Relaxed structures from a DFT study of the hcp Ru(0001) / 3 atomic planes of Ta-terminated rock-salt TaN(111) / CsCl-type NiAl(110) junction

They can include metastable forms and reference structures, such as a clean host or a free molecule. Learned potentials proposed many of the starting structures, and made any amorphous part.

The stack (Al55N16Ni55Ru105Ta32), relaxed in r2SCAN under constraints:
263
Lattice="12.2714 0 0 -5.7982 10.6165 0 0 0 37" pbc="T T F"
Ru 5.573 0.502 6.5
Ru 2.959 1.008 6.5
Ru 0.346 1.513 6.5
Ru 10.003 2.019 6.5
Ru 7.39 2.524 6.5
Ru 4.776 3.03 6.5
Ru 2.163 3.536 6.5
Ru -0.451 4.041 6.5
Ru 9.207 4.547 6.5
Ru 6.594 5.052 6.5
Ru 3.98 5.558 6.5
Ru 1.367 6.063 6.5
Ru -1.247 6.569 6.5
Ru -3.86 7.074 6.5
Ru 5.798 7.58 6.5
Ru 3.184 8.085 6.5
Ru 0.571 8.591 6.5
Ru -2.043 9.097 6.5
Ru -4.656 9.602 6.5
Ru 5.001 10.108 6.5
Ru 2.388 10.613 6.5
Ru 12.266 0.003 8.643
Ru 9.653 0.509 8.643
Ru 7.039 1.014 8.643
Ru 4.426 1.52 8.643
Ru 1.812 2.026 8.643
Ru -0.801 2.531 8.643
Ru 8.857 3.037 8.643
Ru 6.243 3.542 8.643
Ru 3.63 4.048 8.643
Ru 1.016 4.553 8.643
Ru -1.598 5.059 8.643
Ru 8.06 5.564 8.643
Ru 5.447 6.07 8.643
Ru 2.833 6.575 8.643
Ru 0.22 7.081 8.643
Ru -2.394 7.587 8.643
Ru 7.264 8.092 8.643
Ru 4.651 8.598 8.643
Ru 2.037 9.103 8.643
Ru -0.576 9.609 8.643
Ru -3.19 10.114 8.643
Ru -0.446 4.044 10.737
Ru 8.18 0.003 10.797
Ru 5.576 0.5 10.799
Ru 2.968 0.989 10.781
Ru 0.345 1.492 10.758
Ru 9.977 2.018 10.761
Ru 7.375 2.529 10.791
Ru 4.778 3.022 10.793
Ru 2.178 3.519 10.759
Ru 9.197 4.555 10.771
Ru 6.591 5.056 10.798
Ru 3.993 5.557 10.799
Ru 1.391 6.078 10.766
Ru -1.227 6.589 10.767
Ru -3.854 7.082 10.799
Ru 5.802 7.581 10.812
Ru 3.193 8.091 10.796
Ru 0.587 8.602 10.793
Ru -2.03 9.096 10.795
Ru -4.653 9.589 10.792
Ru 4.992 10.103 10.792
Ru -0.835 2.523 12.797
Ru 1.047 4.536 12.808
Ru -1.577 5.094 12.82
Ru 9.63 0.536 12.911
Ru 4.415 1.49 12.941
Ru 1.8 1.968 12.863
Ru 8.826 3.072 12.897
Ru 3.628 4.012 12.918
Ru 8.077 5.59 12.936
Ru 2.855 6.562 12.943
Ru 0.268 7.093 12.899
Ru -2.356 7.589 12.93
Ru -3.182 10.084 12.947
Ru 6.443 10.604 12.911
Ru 7.027 1.035 12.957
Ru 6.225 3.543 12.957
Ru 5.46 6.07 12.962
Ru 7.266 8.09 12.961
Ru 4.646 8.598 12.964
Ru 2.053 9.121 12.961
Ru -0.552 9.607 12.95
Ru -0.426 4.018 14.799
Ru 0.227 1.519 14.984
Ru 10.001 2.143 15.008
Ru 2.083 3.439 14.963
Ru -1.121 6.507 15.035
Ru 8.209 0.085 15.129
Ru 2.906 0.923 15.108
Ru 7.357 2.59 15.135
Ru 4.69 2.981 15.135
Ru 9.318 4.647 15.056
Ru 6.659 5.116 15.136
Ru 4.023 5.508 15.135
Ru 1.42 5.926 15.051
Ru -3.827 7.104 15.134
Ru 3.209 8.034 15.126
Ru 0.658 8.594 15.135
Ru -1.978 9.022 15.134
Ru -4.731 9.618 15.12
Ru 4.959 10.138 15.106
Ru 5.569 0.488 15.179
Ru 5.796 7.583 15.191
Ta -0.615 4.12 17.25
Ta 10.079 1.262 17.324
Ta 1.123 1.481 17.265
Ta 8.654 3.913 17.325
Ta 5.691 4.017 17.301
Ta 2.67 4.137 17.27
Ta -2.054 6.775 17.345
Ta 1.007 6.839 17.319
Ta -3.359 9.409 17.304
Ta 2.641 9.36 17.347
Ta 7.028 1.326 17.402
Ta 4.08 1.397 17.363
Ta 4.174 6.734 17.378
Ta 7.248 6.692 17.374
Ta -0.374 9.407 17.395
Ta 5.806 9.352 17.382
N 11.751 0.583 18.489
N 0.993 3.271 18.455
N 4.053 3.233 18.578
N 10.271 3.157 18.588
N -0.5 5.818 18.567
N 5.657 5.817 18.623
N 8.777 5.773 18.634
N 2.582 5.878 18.559
N 4.234 8.543 18.626
N 7.346 8.516 18.583
N 2.466 0.523 18.67
N 8.525 0.464 18.718
N 7.087 3.058 18.719
N -1.931 8.465 18.708
N 5.569 0.481 18.793
N 1.177 8.553 18.757
Ta 2.45 2.345 19.848
Ta 7.184 4.891 19.806
Ta 1.082 5.007 19.785
Ta -0.451 2.286 19.864
Ta 5.439 2.317 19.89
Ta 8.732 2.296 19.883
Ta 4.107 4.977 19.926
Ta -3.56 7.607 19.939
Ta -0.364 7.563 19.906
Ta 2.781 7.586 19.915
Ta 5.769 7.632 19.889
Ta -1.857 10.22 19.911
Ta -4.922 10.278 19.892
Ta 4.364 10.302 19.898
Ta -1.969 4.93 19.97
Ta 1.263 10.234 20.243
Ni 10.616 2.666 22.027
Ni 8.296 3.738 22.035
Ni 5.787 4.369 22.002
Ni 2.456 5.548 22.024
Ni -2.346 7.276 22.049
Ni 4.386 0.806 22.104
Ni 1.661 1.404 22.076
Al 0.643 3.732 22.12
Ni -0.037 6.158 22.054
Al 7.579 6.178 22.147
Ni 6.648 8.525 22.084
Ni 3.918 9.104 22.083
Al 11.706 0.303 22.174
Al 8.985 0.912 22.246
Al 3.603 3.191 22.152
Al 4.628 6.723 22.154
Al -0.707 9.004 22.241
Al -3.43 9.632 22.164
Al 6.536 2.011 22.294
Al 1.74 7.924 22.316
Al -2.013 4.967 22.573
Ni 1.221 10.284 22.721
Ni 2.119 3.503 24.138
Al 4.126 4.961 24.134
Ni -4.896 10.273 24.117
Ni 10.407 0.644 24.243
Al 2.908 1.11 24.159
Al 0.133 2.039 24.16
Ni 4.893 2.604 24.173
Al 9.598 3.019 24.247
Al 6.914 4.012 24.171
Al 1.345 5.918 24.186
Ni 6.128 6.427 24.152
Ni 3.374 7.328 24.185
Al -4.139 7.889 24.162
Al 5.362 8.821 24.156
Ni -2.139 9.285 24.243
Ni -0.537 4.397 24.3
Ni 8.793 5.527 24.303
Al -1.334 6.904 24.257
Al 2.728 9.709 24.334
Al 5.53 0.225 24.35
Ni 7.676 1.523 24.372
Ni 0.579 8.414 24.379
Al 11.809 0.143 26.206
Ni 1.529 1.567 26.207
Ni -1.205 2.567 26.228
Al 3.497 3.05 26.196
Ni 8.241 3.506 26.226
Al 0.8 3.987 26.241
Ni 5.489 4.472 26.197
Al -2.005 4.964 26.225
Ni 2.77 5.459 26.203
Al 7.46 5.943 26.243
Ni 0.021 6.422 26.232
Al 4.763 6.883 26.202
Ni -2.805 7.362 26.231
Ni 6.735 8.362 26.211
Al -3.545 9.787 26.206
Ni 4.208 0.652 26.275
Al 9.068 1.098 26.276
Al 6.24 2.089 26.251
Al 2.021 7.845 26.251
Al -0.807 8.834 26.28
Ni 4.051 9.281 26.266
Ni 1.233 10.274 26.267
Al 5.651 0.141 28.233
Ni 10.408 0.623 28.233
Al 2.893 1.106 28.233
Ni 7.649 1.589 28.233
Al 0.134 2.071 28.233
Ni 4.891 2.554 28.233
Al 9.648 3.036 28.233
Ni 2.133 3.519 28.233
Al 6.889 4.001 28.233
Ni -0.626 4.484 28.233
Al 4.131 4.966 28.233
Ni 8.888 5.449 28.233
Al 1.373 5.932 28.233
Ni 6.129 6.414 28.233
Al -1.386 6.897 28.233
Ni 3.371 7.379 28.233
Al -4.144 7.862 28.233
Ni 0.613 8.344 28.233
Al 5.369 8.827 28.233
Ni -2.145 9.31 28.233
Al 2.611 9.792 28.233
Ni -4.904 10.275 28.233
Al 11.787 0.141 30.239
Ni 4.272 0.623 30.239
Al 9.028 1.106 30.239
Ni 1.514 1.589 30.239
Al 6.27 2.071 30.239
Ni -1.245 2.554 30.239
Al 3.512 3.036 30.239
Ni 8.268 3.519 30.239
Al 0.754 4.001 30.239
Ni 5.51 4.484 30.239
Al -2.005 4.966 30.239
Ni 2.752 5.449 30.239
Al 7.508 5.932 30.239
Ni -0.006 6.414 30.239
Al 4.75 6.897 30.239
Ni -2.765 7.379 30.239
Al 1.992 7.862 30.239
Ni 6.748 8.344 30.239
Al -0.766 8.827 30.239
Ni 3.99 9.31 30.239
Al -3.525 9.792 30.239
Ni 1.232 10.275 30.239

The stack (Al55N16Ni55Ru105Ta32), relaxed in r2SCAN under constraints:
263
Lattice="12.2714 0 0 -5.7982 10.6165 0 0 0 37" pbc="T T F"
Ru 5.573 0.502 6.5
Ru 2.959 1.008 6.5
Ru 0.346 1.513 6.5
Ru 10.003 2.019 6.5
Ru 7.39 2.524 6.5
Ru 4.776 3.03 6.5
Ru 2.163 3.536 6.5
Ru -0.451 4.041 6.5
Ru 9.207 4.547 6.5
Ru 6.594 5.052 6.5
Ru 3.98 5.558 6.5
Ru 1.367 6.063 6.5
Ru -1.247 6.569 6.5
Ru -3.86 7.074 6.5
Ru 5.798 7.58 6.5
Ru 3.184 8.085 6.5
Ru 0.571 8.591 6.5
Ru -2.043 9.097 6.5
Ru -4.656 9.602 6.5
Ru 5.001 10.108 6.5
Ru 2.388 10.613 6.5
Ru 12.266 0.003 8.643
Ru 9.653 0.509 8.643
Ru 7.039 1.014 8.643
Ru 4.426 1.52 8.643
Ru 1.812 2.026 8.643
Ru -0.801 2.531 8.643
Ru 8.857 3.037 8.643
Ru 6.243 3.542 8.643
Ru 3.63 4.048 8.643
Ru 1.016 4.553 8.643
Ru -1.598 5.059 8.643
Ru 8.06 5.564 8.643
Ru 5.447 6.07 8.643
Ru 2.833 6.575 8.643
Ru 0.22 7.081 8.643
Ru -2.394 7.587 8.643
Ru 7.264 8.092 8.643
Ru 4.651 8.598 8.643
Ru 2.037 9.103 8.643
Ru -0.576 9.609 8.643
Ru -3.19 10.114 8.643
Ru 10.005 2.017 10.732
Ru 5.557 0.507 10.79
Ru 2.96 0.999 10.801
Ru 0.363 1.492 10.761
Ru 7.373 2.532 10.763
Ru 4.771 3.035 10.797
Ru 2.176 3.53 10.796
Ru -0.426 4.052 10.762
Ru 9.228 4.57 10.757
Ru 6.601 5.062 10.799
Ru 3.986 5.557 10.817
Ru 1.38 6.069 10.795
Ru -1.228 6.581 10.784
Ru -3.846 7.079 10.793
Ru 5.802 7.57 10.797
Ru 3.181 8.08 10.797
Ru 0.568 8.597 10.79
Ru -2.038 9.099 10.8
Ru -4.647 9.587 10.787
Ru 5.008 10.084 10.764
Ru 2.364 10.61 10.757
Ru 9.615 0.484 12.797
Ru -0.774 2.502 12.801
Ru 8.864 3.074 12.795
Ru 7.004 1.05 12.876
Ru 1.804 1.988 12.929
Ru 6.253 3.57 12.935
Ru 1.043 4.53 12.931
Ru -1.546 5.071 12.883
Ru 8.099 5.575 12.92
Ru -2.363 7.588 12.94
Ru 4.636 8.585 12.932
Ru 2.02 9.124 12.918
Ru -0.587 9.629 12.947
Ru 6.461 10.573 12.895
Ru 4.405 1.528 12.966
Ru 3.642 4.048 12.968
Ru 5.455 6.071 12.966
Ru 2.84 6.574 12.965
Ru 0.24 7.096 12.956
Ru 7.28 8.072 12.956
Ru -3.196 10.092 12.957
Ru 10.002 2 14.759
Ru 8.167 0.107 14.981
Ru 0.235 1.416 15.029
Ru 7.503 2.635 15.043
Ru -0.403 3.9 15.012
Ru 9.334 4.493 14.996
Ru 4.869 10.131 15.047
Ru 5.545 0.577 15.133
Ru 4.843 3.093 15.149
Ru 2.189 3.491 15.132
Ru 6.646 5.09 15.14
Ru 1.392 5.986 15.115
Ru -1.151 6.555 15.115
Ru -3.782 7.012 15.118
Ru 5.754 7.593 15.119
Ru 3.152 8.099 15.133
Ru 0.607 8.671 15.108
Ru -4.685 9.52 15.13
Ru 2.873 0.967 15.166
Ru 3.997 5.571 15.236
Ru -2.027 9.096 15.183
Ta 10.15 2.067 17.191
Ta 6.949 1.862 17.299
Ta 1.004 2.066 17.319
Ta -0.658 4.791 17.272
Ta 8.496 4.755 17.333
Ta 0.996 7.335 17.308
Ta 7.196 7.396 17.335
Ta 2.653 9.877 17.314
Ta 5.895 10.04 17.301
Ta 3.963 1.962 17.352
Ta 2.551 4.697 17.391
Ta 5.552 4.657 17.425
Ta 4.152 7.328 17.383
Ta -2.073 7.415 17.367
Ta -0.472 9.944 17.382
Ta -3.422 10.011 17.401
N 8.612 1.164 18.455
N 10.118 3.815 18.498
N 0.871 3.88 18.503
N 4.263 9.176 18.536
N 11.591 1.193 18.568
N 7.113 3.712 18.608
N -0.491 6.488 18.638
N 2.536 6.493 18.616
N 1.112 9.132 18.64
N 5.394 1.079 18.733
N 3.972 3.675 18.68
N 5.697 6.466 18.67
N 8.655 6.45 18.651
N 7.26 9.088 18.724
N 2.466 1.118 18.755
N -1.933 9.16 18.789
Ta -0.645 2.951 19.835
Ta 4.074 5.517 19.817
Ta -2.031 5.588 19.803
Ta 0.811 0.275 19.88
Ta 7.059 0.308 19.868
Ta 10.043 0.288 19.851
Ta 5.569 2.917 19.91
Ta 8.677 2.887 19.879
Ta 2.331 2.958 19.876
Ta 1.014 5.566 19.93
Ta -3.474 8.193 19.921
Ta -0.317 8.195 19.921
Ta 5.607 8.248 19.935
Ta 2.677 8.251 19.869
Ta 7.164 5.519 19.987
Ta 3.92 0.266 20.239
Ni 2.683 4.997 22.017
Ni -0.636 6.157 22.025
Ni -3.125 6.768 22.045
Ni 6.836 7.893 22.031
Ni 1.288 1.425 22.099
Ni 10.848 2.01 22.056
Ni 7.523 3.288 22.06
Al 9.82 4.33 22.127
Ni 5.199 4.356 22.069
Al 4.489 6.799 22.144
Al 1.537 7.344 22.139
Ni 3.55 9.148 22.075
Ni 0.809 9.721 22.052
Al 5.74 10.248 22.147
Al 8.608 0.915 22.158
Al 5.891 1.527 22.242
Al 0.502 3.802 22.151
Al -3.817 9.644 22.232
Al 3.44 2.627 22.268
Al -1.366 8.54 22.324
Al 7.166 5.592 22.583
Ni 3.92 0.283 22.717
Ni 10.076 0.273 24.107
Ni -0.979 4.119 24.143
Al 1.028 5.579 24.127
Ni 3.029 7.047 24.144
Al 2.261 9.442 24.144
Ni 7.308 1.269 24.236
Al -0.189 1.726 24.151
Al 9.307 2.65 24.155
Ni 1.797 3.219 24.167
Al 3.811 4.629 24.175
Al -1.751 6.536 24.186
Ni 0.28 7.946 24.176
Al 5.033 8.51 24.156
Ni -5.241 9.907 24.234
Al 2.434 0.843 24.345
Al 6.499 3.644 24.258
Ni 8.643 5.009 24.299
Ni 5.69 6.147 24.3
Al 7.84 7.528 24.252
Al -0.369 10.329 24.33
Ni 4.577 2.149 24.362
Ni -2.519 9.037 24.381
Al 8.71 0.759 26.199
Ni 10.702 2.185 26.201
Al 3.142 2.706 26.247
Ni 7.968 3.183 26.227
Al 0.401 3.666 26.191
Ni 5.14 4.126 26.226
Al -2.298 4.605 26.24
Ni 2.389 5.092 26.194
Al 7.169 5.583 26.221
Ni -0.325 6.077 26.201
Al 4.36 6.562 26.24
Ni -3.078 7.042 26.227
Al 1.664 7.502 26.195
Ni 6.365 7.98 26.226
Al -1.076 8.463 26.246
Ni 3.634 8.98 26.204
Al 5.627 10.404 26.201
Ni 3.931 0.277 26.265
Ni 1.11 1.27 26.271
Al 5.967 1.716 26.271
Al -3.909 9.452 26.276
Ni 0.953 9.899 26.26
Ni 10.066 0.275 28.229
Al 2.551 0.757 28.229
Ni 7.308 1.24 28.229
Al -0.207 1.722 28.229
Ni 4.549 2.205 28.229
Al 9.306 2.687 28.229
Ni 1.791 3.17 28.229
Al 6.548 3.653 28.229
Ni -0.967 4.135 28.229
Al 3.79 4.618 28.229
Ni 8.546 5.1 28.229
Al 1.031 5.583 28.229
Ni 5.788 6.065 28.229
Al -1.727 6.548 28.229
Ni 3.03 7.03 28.229
Al 7.786 7.513 28.229
Ni 0.271 7.996 28.229
Al 5.028 8.478 28.229
Ni -2.487 8.961 28.229
Al 2.27 9.443 28.229
Ni -5.245 9.926 28.229
Al -0.489 10.408 28.229
Ni 3.93 0.275 30.235
Al 8.687 0.757 30.235
Ni 1.172 1.24 30.235
Al 5.929 1.722 30.235
Ni 10.685 2.205 30.235
Al 3.17 2.687 30.235
Ni 7.927 3.17 30.235
Al 0.412 3.653 30.235
Ni 5.169 4.135 30.235
Al -2.346 4.618 30.235
Ni 2.41 5.1 30.235
Al 7.167 5.583 30.235
Ni -0.348 6.065 30.235
Al 4.409 6.548 30.235
Ni -3.106 7.03 30.235
Al 1.65 7.513 30.235
Ni 6.407 7.996 30.235
Al -1.108 8.478 30.235
Ni 3.649 8.961 30.235
Al -3.866 9.443 30.235
Ni 0.89 9.926 30.235
Al 5.647 10.408 30.235

The stack (Al55N16Ni55Ru105Ta32), relaxed in r2SCAN under constraints:
263
Lattice="12.2714 0 0 -5.7982 10.6165 0 0 0 37" pbc="T T F"
Ru 5.573 0.502 6.5
Ru 2.959 1.008 6.5
Ru 0.346 1.513 6.5
Ru 10.003 2.019 6.5
Ru 7.39 2.524 6.5
Ru 4.776 3.03 6.5
Ru 2.163 3.536 6.5
Ru -0.451 4.041 6.5
Ru 9.207 4.547 6.5
Ru 6.594 5.052 6.5
Ru 3.98 5.558 6.5
Ru 1.367 6.063 6.5
Ru -1.247 6.569 6.5
Ru -3.86 7.074 6.5
Ru 5.798 7.58 6.5
Ru 3.184 8.085 6.5
Ru 0.571 8.591 6.5
Ru -2.043 9.097 6.5
Ru -4.656 9.602 6.5
Ru 5.001 10.108 6.5
Ru 2.388 10.613 6.5
Ru 12.266 0.003 8.643
Ru 9.653 0.509 8.643
Ru 7.039 1.014 8.643
Ru 4.426 1.52 8.643
Ru 1.812 2.026 8.643
Ru -0.801 2.531 8.643
Ru 8.857 3.037 8.643
Ru 6.243 3.542 8.643
Ru 3.63 4.048 8.643
Ru 1.016 4.553 8.643
Ru -1.598 5.059 8.643
Ru 8.06 5.564 8.643
Ru 5.447 6.07 8.643
Ru 2.833 6.575 8.643
Ru 0.22 7.081 8.643
Ru -2.394 7.587 8.643
Ru 7.264 8.092 8.643
Ru 4.651 8.598 8.643
Ru 2.037 9.103 8.643
Ru -0.576 9.609 8.643
Ru -3.19 10.114 8.643
Ru 10.006 2.019 10.733
Ru 5.559 0.507 10.789
Ru 2.96 0.999 10.798
Ru 0.363 1.492 10.759
Ru 7.374 2.533 10.764
Ru 4.773 3.036 10.798
Ru 2.178 3.531 10.794
Ru -0.426 4.053 10.763
Ru 9.229 4.57 10.763
Ru 6.6 5.061 10.798
Ru 3.987 5.556 10.815
Ru 1.381 6.069 10.796
Ru -1.229 6.58 10.783
Ru -3.846 7.078 10.797
Ru 5.802 7.569 10.796
Ru 3.181 8.08 10.797
Ru 0.569 8.598 10.79
Ru -2.038 9.096 10.797
Ru -4.647 9.585 10.788
Ru 5.005 10.084 10.764
Ru 2.365 10.611 10.757
Ru 9.615 0.488 12.799
Ru -0.772 2.503 12.8
Ru 8.866 3.074 12.803
Ru 7.006 1.05 12.88
Ru 1.807 1.987 12.924
Ru 6.256 3.571 12.94
Ru 1.043 4.53 12.925
Ru -1.543 5.071 12.889
Ru 8.097 5.573 12.924
Ru 0.244 7.098 12.947
Ru 4.635 8.586 12.93
Ru 2.023 9.128 12.922
Ru -0.587 9.629 12.934
Ru 6.457 10.568 12.885
Ru 4.404 1.525 12.958
Ru 3.645 4.047 12.968
Ru 5.456 6.072 12.969
Ru 2.842 6.573 12.966
Ru -2.363 7.586 12.953
Ru 7.275 8.068 12.954
Ru -3.195 10.091 12.956
Ru 10.01 2.001 14.762
Ru 8.174 0.115 14.984
Ru 0.245 1.413 15.008
Ru 7.508 2.639 15.048
Ru -0.395 3.895 15.016
Ru 9.341 4.495 15.015
Ru 4.874 10.128 15.048
Ru 5.544 0.581 15.135
Ru 2.194 3.492 15.133
Ru 6.638 5.085 15.143
Ru 1.405 5.984 15.114
Ru -1.138 6.557 15.1
Ru -3.782 7.013 15.136
Ru 5.749 7.591 15.133
Ru 3.139 8.094 15.137
Ru 0.603 8.681 15.109
Ru -4.692 9.522 15.12
Ru 2.872 0.969 15.16
Ru 4.849 3.09 15.156
Ru 3.994 5.568 15.214
Ru -2.028 9.091 15.172
Ta 10.075 2.034 17.209
Ta 6.928 1.862 17.319
Ta 3.951 1.969 17.337
Ta 0.973 2.076 17.303
Ta 8.483 4.732 17.326
Ta -0.7 4.788 17.279
Ta 0.978 7.315 17.266
Ta 7.164 7.354 17.341
Ta 2.648 9.883 17.321
Ta 5.871 10.01 17.302
Ta 5.537 4.619 17.433
Ta 2.518 4.663 17.39
Ta 4.14 7.314 17.396
Ta -2.13 7.374 17.366
Ta -3.453 9.998 17.376
Ta -0.47 9.954 17.362
N 8.574 1.166 18.532
N 11.578 1.211 18.516
N 10.104 3.793 18.497
N 2.503 6.497 18.549
N 7.024 3.682 18.639
N 0.868 3.848 18.56
N -0.526 6.504 18.616
N 1.133 9.082 18.611
N 4.225 9.14 18.592
N 2.377 1.123 18.71
N 5.452 1.158 18.745
N 4.037 3.722 18.722
N 5.604 6.341 18.676
N 8.705 6.458 18.695
N -4.957 9.105 18.725
N -2.007 9.078 18.696
Ta 10.07 0.283 19.843
Ta 5.698 8.162 19.802
Ta -0.388 8.264 19.84
Ta 3.939 0.237 19.919
Ta 7.111 0.232 19.878
Ta 0.727 0.317 19.911
Ta 2.411 2.926 19.887
Ta 8.62 2.934 19.854
Ta -0.645 2.958 19.856
Ta -1.984 5.525 19.924
Ta 0.976 5.576 19.886
Ta 3.948 5.581 19.903
Ta 7.169 5.552 19.911
Ta 2.638 8.199 19.931
Ta -3.46 8.184 20.044
Ta 5.543 2.903 20.202
Ni 4.293 7.666 22.016
Ni 0.967 8.805 22.033
Ni -3.862 10.53 22.019
Ni 10.925 1.183 22.059
Ni 8.196 1.749 22.063
Ni 2.867 4.072 22.111
Ni 0.135 4.678 22.093
Ni -3.169 5.936 22.088
Ni 6.789 7.01 22.056
Ni -1.549 9.435 22.083
Al 6.078 9.462 22.133
Al 3.132 9.999 22.137
Al 3.559 1.665 22.231
Al 0.846 2.292 22.15
Al 10.175 3.554 22.164
Al 7.474 4.168 22.244
Al 2.115 6.457 22.172
Al -0.882 7.005 22.151
Al 6.027 0.567 22.283
Al 5.024 5.286 22.298
Al -3.528 8.239 22.623
Ni 5.496 2.932 22.69
Al 9.641 1.472 24.145
Ni -0.618 2.922 24.114
Al 2.617 8.233 24.137
Ni 4.62 9.692 24.146
Al 0.139 0.549 24.159
Ni 2.137 1.943 24.235
Ni 8.883 3.912 24.244
Al 1.393 4.375 24.164
Al -1.389 5.298 24.165
Ni 3.382 5.865 24.19
Ni 0.61 6.763 24.153
Al 5.396 7.276 24.183
Al -0.163 9.186 24.189
Ni 1.862 10.597 24.172
Al 7 2.358 24.322
Al 4.024 3.483 24.346
Al 8.074 6.287 24.271
Ni -2.039 7.657 24.318
Ni 7.255 8.806 24.311
Al -2.862 10.184 24.262
Ni 4.861 1.054 24.359
Ni 6.157 4.781 24.374
Ni 1.473 0.019 26.235
Al 6.302 0.497 26.247
Ni 11.014 1.017 26.208
Al 0.737 2.44 26.207
Al 10.291 3.411 26.207
Ni 0.012 4.837 26.209
Ni -2.721 5.838 26.237
Al 1.984 6.317 26.203
Ni 6.721 6.779 26.236
Ni 3.972 7.741 26.202
Al -3.524 8.237 26.226
Ni 1.258 8.73 26.205
Ni -1.496 9.689 26.231
Al 3.246 10.154 26.198
Al 3.477 1.484 26.275
Ni 8.33 1.934 26.259
Ni 5.516 2.92 26.271
Ni 2.696 3.918 26.275
Al 7.55 4.364 26.279
Al 4.726 5.353 26.256
Al -0.71 7.256 26.251
Al 5.939 9.215 26.251
Ni 7.653 0.034 28.235
Al 0.138 0.517 28.235
Ni 4.895 0.999 28.235
Al 9.652 1.482 28.235
Ni 2.137 1.965 28.235
Al 6.893 2.447 28.235
Ni -0.622 2.93 28.235
Al 4.135 3.412 28.235
Ni 8.892 3.895 28.235
Al 1.377 4.377 28.235
Ni 6.133 4.86 28.235
Al -1.382 5.343 28.235
Ni 3.375 5.825 28.235
Al 8.132 6.308 28.235
Ni 0.617 6.79 28.235
Al 5.373 7.273 28.235
Ni -2.142 7.755 28.235
Al 2.615 8.238 28.235
Ni 7.372 8.72 28.235
Al -0.143 9.203 28.235
Ni 4.613 9.686 28.235
Al -2.902 10.168 28.235
Ni 1.518 0.034 30.241
Al 6.274 0.517 30.241
Ni 11.031 0.999 30.241
Al 3.516 1.482 30.241
Ni 8.272 1.965 30.241
Al 0.758 2.447 30.241
Ni 5.514 2.93 30.241
Al 10.271 3.412 30.241
Ni 2.756 3.895 30.241
Al 7.512 4.377 30.241
Ni -0.002 4.86 30.241
Al 4.754 5.343 30.241
Ni -2.761 5.825 30.241
Al 1.996 6.308 30.241
Ni 6.752 6.79 30.241
Al -0.762 7.273 30.241
Ni 3.994 7.755 30.241
Al -3.521 8.238 30.241
Ni 1.236 8.72 30.241
Al 5.992 9.203 30.241
Ni -1.522 9.686 30.241
Al 3.234 10.168 30.241
